Relaxed surfaces of KSr2Ir4Ni2As2Si4 (I4/mmm)

Miller indices refer to the conventional cell with roughly a = 4.0 Å, c = 33.8 Å. A slab's termination, or an adsorbate's site, needn't be the most stable one. Unless it was free, the lattice is the bulk crystal's, which may come from another functional.

A (001) slab (4 As, 8 Ir, 2 K, 4 Ni, 8 Si and 4 Sr atoms), relaxed in r2SCAN:
30
Lattice="5.7571 0 0 0 5.7571 0 0 0 32.6094" pbc="T T F"
K 0 0 8.154
As 2.879 0 9.693
As 0 2.879 9.694
Ir 1.442 1.441 11.088
Ir 4.315 1.441 11.088
Ir 1.442 4.316 11.088
Ir 4.315 4.316 11.088
Si 0 0 12.301
Si 2.879 2.879 12.306
Sr 2.879 0 13.794
Sr 0 2.879 13.791
Si 0 0 15.243
Si 2.879 2.879 15.249
Ni 1.437 1.439 16.305
Ni 4.32 1.439 16.305
Ni 1.437 4.318 16.305
Ni 4.32 4.318 16.305
Si 2.879 0 17.36
Si 0 2.879 17.367
Sr 0 0 18.818
Sr 2.879 2.879 18.816
Si 2.879 0 20.304
Si 0 2.879 20.309
Ir 1.442 1.437 21.521
Ir 4.315 1.437 21.521
Ir 1.442 4.32 21.521
Ir 4.315 4.32 21.521
As 0 0 22.916
As 2.879 2.879 22.916
K 0 2.879 24.455

A (101) slab (6 As, 12 Ir, 3 K, 6 Ni, 12 Si and 6 Sr atoms), relaxed in r2SCAN:
45
Lattice="4.0709 0 0 -2.0354 17.1704 0 0 0 27.228" pbc="T T F"
As 2.035 2.307 7.468
Sr 2.035 5.621 7.946
Ir 0 3.2 8.135
Si 2.035 9.142 8.779
Si 2.035 11.838 8.906
Ni 0 8.162 8.999
Ir 0 12.936 9.172
K 2.035 16.927 9.19
Ir 2.035 2.832 10.054
Si 0 4.02 10.267
Si 0 6.486 10.443
Ni 2.035 7.666 10.573
Sr 0 10.402 10.918
Ir 2.035 13.121 11.043
As 0 14.485 11.06
As 2.035 1.138 11.82
Ir 0 2.45 12.062
Ni 0 7.669 12.306
Sr 2.035 5.12 12.517
Si 2.035 8.433 12.781
Si 2.035 11.88 13.003
Ir 0 13.093 13.119
K 2.035 16.205 13.614
Ir 2.035 2.147 14.109
Si 0 3.36 14.225
Si 0 6.807 14.447
Sr 0 10.12 14.711
Ni 2.035 7.571 14.922
Ir 2.035 12.79 15.166
As 0 14.102 15.408
As 2.035 0.755 16.168
Ir 0 2.119 16.185
Sr 2.035 4.838 16.31
Ni 0 7.574 16.655
Si 2.035 8.754 16.785
Si 2.035 11.22 16.961
Ir 0 12.408 17.174
K 2.035 15.484 18.038
Ir 2.035 2.304 18.056
Ni 2.035 7.078 18.229
Si 0 3.402 18.322
Si 0 6.099 18.449
Ir 2.035 12.04 19.093
Sr 0 9.619 19.282
As 0 12.933 19.76

A (101) slab (10 As, 20 Ir, 5 K, 10 Ni, 20 Si and 10 Sr atoms), relaxed in r2SCAN:
75
Lattice="4.0709 0 0 -2.0354 17.1704 0 0 0 35.3123" pbc="T T F"
As 2.035 2.468 7.409
Sr 2.035 5.779 7.963
Ir 0 3.36 8.092
Si 2.035 9.183 8.741
Si 2.035 11.878 8.912
Ni 0 8.212 8.965
K 2.035 17.086 9.111
Ir 0 12.957 9.222
Ir 2.035 2.958 9.999
Si 0 4.151 10.236
Si 0 6.653 10.549
Ni 2.035 7.8 10.614
Sr 0 10.39 10.891
Ir 2.035 13.043 11.117
As 0 14.42 11.159
As 2.035 1.22 11.72
Ir 0 2.539 11.997
Sr 2.035 5.174 12.463
Ni 0 7.679 12.565
Si 2.035 8.66 12.746
Si 2.035 11.728 13.055
Ir 0 12.945 13.165
K 2.035 16.165 13.461
Ir 2.035 2.197 14.015
Si 0 3.399 14.188
Si 0 6.532 14.542
Ni 2.035 7.509 14.728
Sr 0 10.015 14.882
Ir 2.035 12.707 15.209
As 0 14.076 15.351
As 2.035 0.631 15.906
Ir 0 1.997 16.07
Sr 2.035 4.717 16.32
Ni 0 7.292 16.7
Si 2.035 8.388 16.807
Si 2.035 11.25 17.097
Ir 0 12.462 17.226
K 2.035 15.723 17.656
Ir 2.035 1.813 18.087
Si 0 3.025 18.215
Si 0 5.887 18.505
Ni 2.035 6.983 18.613
Sr 0 9.558 18.992
Ir 2.035 12.278 19.242
As 0 13.644 19.407
As 2.035 0.199 19.961
Ir 0 1.568 20.103
Sr 2.035 4.26 20.43
Ni 0 6.766 20.585
Si 2.035 7.743 20.77
Si 2.035 10.876 21.124
Ir 0 12.078 21.297
K 2.035 15.281 21.852
Ir 2.035 1.33 22.147
Si 0 2.547 22.257
Si 0 5.615 22.566
Ni 2.035 6.596 22.747
Sr 0 9.101 22.849
Ir 2.035 11.736 23.315
As 0 13.055 23.593
Ir 0 1.232 24.195
As 0 17.026 24.153
Sr 2.035 3.885 24.421
Ni 0 6.475 24.698
Si 2.035 7.622 24.763
Si 2.035 10.124 25.077
Ir 0 11.317 25.313
Ir 2.035 1.318 26.09
K 2.035 14.359 26.201
Ni 2.035 6.063 26.347
Si 0 2.397 26.4
Si 0 5.092 26.571
Ir 2.035 10.915 27.221
Sr 0 8.496 27.349
As 0 11.807 27.904

A (118) slab (10 As, 20 Ir, 5 K, 10 Ni, 20 Si and 10 Sr atoms), relaxed in r2SCAN with the first 25 atoms held:
75
Lattice="5.7571 0 0 2.8786 20.5733 0 0 0 27.3328" pbc="T T F"
Sr 2.879 10.752 11.568
Ir 4.318 13.796 11.887
Ir 7.196 13.796 11.887
Si 5.757 6.188 11.959
Si 5.757 11.979 12.396
K 2.879 17.351 12.551
Si 2.879 2.15 12.706
Si 2.879 7.941 13.143
Ir 1.439 0.333 13.215
Ir 4.318 0.333 13.215
Sr 5.757 3.377 13.534
As 5.757 18.954 13.634
Ni 1.439 6.259 13.744
Ni 4.318 6.259 13.744
As 2.879 14.137 13.854
Sr 5.757 9.141 13.953
Si 2.879 4.577 14.344
Ir 4.318 12.185 14.272
Ir 7.196 12.185 14.272
Si 2.879 10.368 14.782
K 5.757 15.74 14.937
Si 5.757 0.539 15.091
Si 5.757 6.33 15.529
Ir 4.318 19.295 15.601
Ir 7.196 19.295 15.601
K 5.757 0.729 7.655
Si 2.879 5.536 8.15
Sr 5.757 6.865 8.465
Ir 1.415 3.827 8.618
Ir 4.342 3.827 8.618
Si 2.879 11.34 8.56
As 2.879 1.88 8.777
Sr 5.757 12.622 8.783
As 2.879 17.09 8.762
Ni 1.621 9.592 9.211
Ni 4.136 9.592 9.211
Si 2.879 7.742 9.531
Ir 4.305 15.433 9.616
Ir 7.209 15.433 9.616
Si 2.879 13.598 9.978
K 5.757 18.912 10.019
Si 5.757 3.887 10.438
Si 5.757 9.675 10.734
Ir 1.45 1.988 10.818
Ir 4.307 1.988 10.818
As 5.757 0.062 11.23
Sr 2.879 5.025 11.197
Ni 1.398 7.897 11.331
Ni 4.359 7.897 11.331
As 5.757 15.784 11.453
Sr 2.879 1.727 15.804
Ni 1.389 4.607 16.141
Ni 4.368 4.607 16.141
As 2.879 17.3 16.057
Sr 2.879 7.488 16.284
As 5.757 12.424 16.255
Si 5.757 2.802 16.71
Ir 4.312 10.498 16.664
Ir 7.202 10.498 16.664
Si 5.757 8.588 17.024
Si 5.757 19.534 17.501
Si 2.879 4.769 17.931
Ir 4.324 17.71 17.888
Ir 7.19 17.71 17.888
K 2.879 14.126 17.977
Ni 1.623 2.915 18.217
Ni 4.134 2.915 18.217
As 2.879 10.591 18.687
Sr 2.879 20.48 18.747
Si 2.879 1.173 18.848
Ir 1.406 8.654 18.843
Ir 4.351 8.654 18.843
As 5.757 16.088 18.764
Sr 5.757 5.628 19.025
Si 2.879 6.954 19.313

A (116) slab (8 As, 16 Ir, 4 K, 8 Ni, 16 Si and 8 Sr atoms), relaxed in r2SCAN with the first 28 atoms held:
60
Lattice="5.7571 0 0 0 19.1117 0 0 0 25.0119" pbc="T T F"
Si 2.879 5.947 10.416
Si 2.879 0.147 10.705
Ir 1.439 10.299 11.007
Ir 4.318 10.299 11.007
Sr 0 7.239 11.07
Ni 1.439 4.353 11.222
Ni 4.318 4.353 11.222
K 0 13.909 11.222
Sr 0 1.468 11.374
Ir 1.439 17.519 11.437
Ir 4.318 17.519 11.437
Si 2.879 8.559 11.739
Si 2.879 2.759 12.028
As 2.879 15.635 12.096
As 0 10.883 12.916
Si 0 4.647 12.984
Si 0 17.958 13.273
Sr 2.879 5.938 13.638
Ir 1.439 8.998 13.575
Ir 4.318 8.998 13.575
Ni 1.439 3.052 13.79
Ni 4.318 3.052 13.79
K 2.879 12.608 13.79
Sr 2.879 0.167 13.942
Ir 1.439 16.219 14.005
Ir 4.318 16.219 14.005
Si 0 7.259 14.307
Si 0 1.458 14.596
As 0 13.097 7.485
Si 0 7.378 8.013
Sr 2.879 8.694 8.032
K 2.879 15.217 8.169
Si 0 1.55 8.287
Sr 2.879 2.903 8.483
Ir 1.436 11.58 8.537
Ir 4.321 11.58 8.537
Ni 1.264 5.732 8.895
Ni 4.493 5.732 8.895
Ir 1.447 19.003 8.95
Ir 4.311 19.003 8.95
Si 0 9.818 9.142
Si 0 3.938 9.419
As 0 17.109 9.436
As 2.879 12.216 10.308
As 0 14.301 14.704
Si 2.879 3.468 15.593
As 2.879 9.408 15.576
Si 2.879 16.699 15.87
Ni 1.615 1.673 16.117
Ni 4.143 1.673 16.117
Ir 1.432 7.514 16.062
Ir 4.325 7.514 16.062
Sr 0 4.503 16.529
Ir 1.443 14.937 16.475
Ir 4.314 14.937 16.475
Si 2.879 5.856 16.725
K 0 11.3 16.843
Si 2.879 0.027 16.999
Sr 0 17.823 16.98
As 2.879 13.42 17.526

A (102) slab (12 As, 24 Ir, 6 K, 12 Ni, 24 Si and 12 Sr atoms), relaxed in r2SCAN with the first 38 atoms held:
90
Lattice="4.0709 0 0 0 35.0573 0 0 0 28.5201" pbc="T T F"
Sr 2.035 26.839 11.872
Ir 2.035 1.336 12.061
Ir 2.035 18.865 12.061
Si 2.035 10.75 12.216
Si 0 2.524 12.344
Ir 0 11.938 12.5
Ir 0 29.466 12.5
Sr 0 21.492 12.688
As 2.035 30.812 12.821
Si 0 5.372 13.024
Ni 2.035 6.401 13.27
K 2.035 15.165 13.27
Ni 2.035 23.929 13.27
Si 0 24.958 13.516
As 2.035 34.575 13.719
Sr 0 8.838 13.852
Ir 0 0.864 14.041
Ir 0 18.392 14.041
Si 0 27.806 14.196
Si 2.035 19.58 14.324
Ir 2.035 11.465 14.479
Ir 2.035 28.994 14.479
Sr 2.035 3.491 14.668
As 0 12.811 14.801
Si 2.035 22.428 15.004
Ni 0 5.928 15.25
Ni 0 23.457 15.25
K 0 32.221 15.25
Si 2.035 6.957 15.496
As 0 16.574 15.699
Sr 2.035 25.894 15.832
Ir 2.035 0.391 16.021
Ir 2.035 17.92 16.021
Si 2.035 9.805 16.176
Si 0 1.578 16.304
Ir 0 10.992 16.459
Ir 0 28.521 16.459
Sr 0 20.547 16.648
As 0 19.332 7.472
Ir 2.035 2.65 8.315
Ir 2.035 20.122 8.261
Si 0 3.77 8.375
Sr 0 22.562 8.436
K 2.035 16.616 9.048
Si 0 6.349 9.087
Ni 2.035 7.197 9.616
Si 0 25.93 9.597
As 2.035 0.646 9.674
Sr 0 9.95 9.676
Ni 2.035 24.937 9.688
Ir 0 1.945 10.079
Ir 0 19.502 10.113
As 0 13.358 10.218
Si 0 28.669 10.17
Si 2.035 20.662 10.473
Ir 2.035 12.297 10.551
Ir 2.035 29.701 10.638
Sr 2.035 4.493 10.72
K 0 33.113 10.966
Si 2.035 23.213 11.087
Ni 0 6.981 11.326
Ni 0 24.334 11.287
Si 2.035 8.072 11.644
As 0 17.596 11.673
As 2.035 29.79 16.847
Si 0 4.257 16.876
Ni 2.035 5.348 17.194
Ni 2.035 23.053 17.234
Si 0 24.173 17.433
K 2.035 14.273 17.554
Sr 0 7.836 17.8
Ir 0 17.685 17.882
Ir 0 0.031 17.969
Si 0 26.724 18.047
As 2.035 34.028 18.302
Ir 2.035 10.384 18.441
Si 2.035 18.717 18.35
Ir 2.035 27.884 18.408
Sr 2.035 2.379 18.844
As 0 11.683 18.846
Ni 0 22.449 18.832
Ni 0 5.132 18.905
Si 2.035 21.456 18.923
Si 2.035 5.98 19.433
K 0 30.77 19.472
Si 2.035 8.558 20.145
Sr 2.035 24.824 20.084
Ir 0 9.679 20.205
Ir 0 27.265 20.26
As 2.035 28.054 21.048

A (102) slab (12 As, 24 Ir, 6 K, 12 Ni, 24 Si and 12 Sr atoms), relaxed in r2SCAN with the first 38 atoms held:
90
Lattice="4.0709 0 0 0 35.0573 0 0 0 28.5201" pbc="T T F"
Sr 2.035 26.839 11.872
Ir 2.035 1.336 12.061
Ir 2.035 18.865 12.061
Si 2.035 10.75 12.216
Si 0 2.524 12.344
Ir 0 11.938 12.5
Ir 0 29.466 12.5
Sr 0 21.492 12.688
As 2.035 30.812 12.821
Si 0 5.372 13.024
Ni 2.035 6.401 13.27
K 2.035 15.165 13.27
Ni 2.035 23.929 13.27
Si 0 24.958 13.516
As 2.035 34.575 13.719
Sr 0 8.838 13.852
Ir 0 0.864 14.041
Ir 0 18.392 14.041
Si 0 27.806 14.196
Si 2.035 19.58 14.324
Ir 2.035 11.465 14.479
Ir 2.035 28.994 14.479
Sr 2.035 3.491 14.668
As 0 12.811 14.801
Si 2.035 22.428 15.004
Ni 0 5.928 15.25
Ni 0 23.457 15.25
K 0 32.221 15.25
Si 2.035 6.957 15.496
As 0 16.574 15.699
Sr 2.035 25.894 15.832
Ir 2.035 0.391 16.021
Ir 2.035 17.92 16.021
Si 2.035 9.805 16.176
Si 0 1.578 16.304
Ir 0 10.992 16.459
Ir 0 28.521 16.459
Sr 0 20.547 16.648
As 0 19.342 7.469
Si 2.035 12.183 8.252
Ir 2.035 20.134 8.256
Sr 0 22.568 8.434
Ir 0 13.112 8.772
K 2.035 16.461 8.841
Si 0 6.78 9.059
As 2.035 0.925 9.469
Sr 0 9.931 9.538
Ni 2.035 7.283 9.615
Si 0 25.93 9.598
Ni 2.035 24.937 9.692
Ir 0 19.511 10.105
Ir 0 1.803 10.186
Si 0 28.669 10.17
Sr 2.035 4.271 10.282
Si 2.035 20.666 10.472
Ir 2.035 12.528 10.618
Ir 2.035 29.702 10.641
K 0 33.294 10.865
As 0 13.892 11.023
Si 2.035 23.21 11.089
Ni 0 6.958 11.318
Ni 0 24.331 11.287
Si 2.035 8.043 11.657
As 0 17.61 11.656
Si 0 4.286 16.863
As 2.035 29.776 16.864
Ni 2.035 5.371 17.202
Ni 2.035 23.055 17.233
Si 0 24.176 17.432
As 2.035 33.494 17.497
K 2.035 14.092 17.655
Ir 0 17.684 17.879
Ir 0 34.859 17.902
Si 0 26.72 18.048
Sr 0 8.058 18.238
Ir 2.035 10.526 18.334
Si 2.035 18.717 18.35
Ir 2.035 27.875 18.415
Ni 0 22.449 18.828
Ni 0 5.045 18.906
Si 2.035 21.456 18.922
Sr 2.035 2.397 18.982
As 0 11.404 19.051
Si 2.035 5.549 19.461
K 0 30.925 19.68
Ir 2.035 34.274 19.749
Sr 2.035 24.818 20.086
Si 0 0.146 20.268
Ir 0 27.252 20.264
As 2.035 28.044 21.051

A (103) slab (6 As, 12 Ir, 3 K, 6 Ni, 12 Si and 6 Sr atoms), relaxed in r2SCAN:
45
Lattice="4.0709 0 0 -2.0354 18.1099 0 0 0 26.2858" pbc="T T F"
Si 2.035 10.714 7.568
As 0 17.081 7.926
Si 0 4.779 8.002
Ir 0 10.815 8.389
Ni 2.035 5.244 8.593
Ir 2.035 17.879 8.735
Sr 0 7.832 8.802
Sr 2.035 2.187 8.962
K 2.035 14.271 8.97
Ir 2.035 10.281 10.181
Ni 0 4.694 10.276
Ir 0 17.259 10.549
Si 2.035 5.779 10.7
As 0 11.522 10.712
Si 0 0.299 10.967
Si 2.035 8.283 11.475
Si 0 2.931 11.852
As 0 15.273 11.947
Ni 2.035 3.952 12.026
Ir 0 9.404 11.955
Ir 2.035 16.537 12.448
Sr 0 6.191 13.041
K 2.035 12.619 13.143
Sr 2.035 0.938 13.245
Ir 2.035 8.702 13.838
Ni 0 3.177 14.26
As 0 9.966 14.339
Ir 0 15.835 14.331
Si 2.035 4.198 14.433
Si 2.035 16.956 14.81
Si 2.035 6.83 15.319
Si 0 1.35 15.586
As 0 13.716 15.574
Ir 0 7.979 15.736
Ni 2.035 2.435 16.01
Ir 2.035 14.957 16.105
Sr 0 4.942 17.324
K 2.035 10.968 17.316
Sr 0 17.407 17.483
Ir 2.035 7.36 17.55
Ni 0 1.885 17.693
Ir 0 14.423 17.897
Si 2.035 2.349 18.284
As 0 8.158 18.359
Si 2.035 14.524 18.718

A (100) slab (12 As, 24 Ir, 6 K, 12 Ni, 24 Si and 12 Sr atoms), relaxed in r2SCAN with the first 30 atoms held:
90
Lattice="4.0709 0 0 0 34.0988 0 0 0 25.7372" pbc="T T F"
K 0 0 11.851
Ir 2.035 3.318 11.851
Si 0 4.539 11.851
Si 0 7.467 11.851
Ni 2.035 8.525 11.851
Sr 0 11.03 11.851
Ir 2.035 13.731 11.851
As 0 15.115 11.851
As 0 18.984 11.851
Ir 2.035 20.367 11.851
Sr 0 23.069 11.851
Ni 2.035 25.574 11.851
Si 0 26.632 11.851
Si 0 29.56 11.851
Ir 2.035 30.781 11.851
As 2.035 1.934 13.886
Ir 0 3.318 13.886
Sr 2.035 6.019 13.886
Ni 0 8.525 13.886
Si 2.035 9.583 13.886
Si 2.035 12.511 13.886
Ir 0 13.731 13.886
K 2.035 17.049 13.886
Ir 0 20.367 13.886
Si 2.035 21.588 13.886
Si 2.035 24.516 13.886
Ni 0 25.574 13.886
Sr 2.035 28.08 13.886
Ir 0 30.781 13.886
As 2.035 32.164 13.886
As 0 14.416 7.335
As 0 19.683 7.335
Sr 0 11.029 7.495
Sr 0 23.07 7.495
Si 0 4.711 7.702
Si 0 29.388 7.702
K 0 0 7.75
Si 0 7.46 7.806
Si 0 26.639 7.806
Ir 2.035 3.598 7.915
Ir 2.035 13.441 7.884
Ir 2.035 20.658 7.884
Ir 2.035 30.5 7.915
Ni 2.035 8.406 8.13
Ni 2.035 25.692 8.13
K 2.035 17.049 8.987
As 2.035 2.011 9.756
Ir 0 3.384 9.801
Sr 2.035 6.035 9.799
Ni 0 8.608 9.828
Ir 0 13.624 9.843
Ir 0 20.475 9.843
Ni 0 25.491 9.828
Sr 2.035 28.064 9.799
Ir 0 30.715 9.801
As 2.035 32.087 9.756
Si 2.035 9.745 9.898
Si 2.035 12.391 9.899
Si 2.035 21.708 9.899
Si 2.035 24.354 9.898
Si 0 4.658 15.838
Si 0 7.305 15.839
Si 0 26.794 15.839
Si 0 29.44 15.838
Ir 2.035 3.425 15.895
Ni 2.035 8.441 15.909
Sr 0 11.014 15.938
Ir 2.035 13.665 15.937
Ir 2.035 20.433 15.937
Sr 0 23.084 15.938
Ni 2.035 25.657 15.909
Ir 2.035 30.673 15.895
As 0 15.038 15.981
As 0 19.061 15.981
K 0 0 16.75
Ni 0 8.643 17.607
Ni 0 25.456 17.607
Ir 0 13.451 17.822
Ir 0 20.648 17.822
Ir 0 3.608 17.853
Si 2.035 9.589 17.931
Si 2.035 24.51 17.931
Ir 0 30.491 17.853
Si 2.035 12.339 18.035
K 2.035 17.049 17.987
Si 2.035 21.76 18.035
Sr 2.035 6.02 18.243
Sr 2.035 28.079 18.243
As 2.035 2.633 18.402
As 2.035 31.466 18.402
